Relaxed surfaces of Cd3Zr2 (I4/mmm)

Miller indices refer to the conventional cell with roughly a = 3.1 Å, c = 21.5 Å. A slab's termination, or an adsorbate's site, needn't be the most stable one. Unless it was free, the lattice is the bulk crystal's, which may come from another functional.

A (001) slab (Cd3Zr2, net moment 1.3 μB), relaxed in r2SCAN:
5
Lattice="3.1594 0 0 0 3.1594 0 0 0 23.6569" pbc="T T F"
Cd 0 0 7.587
Zr 1.58 1.58 9.672
Cd 0 0 11.828
Zr 1.58 1.58 13.985
Cd 0 0 16.07
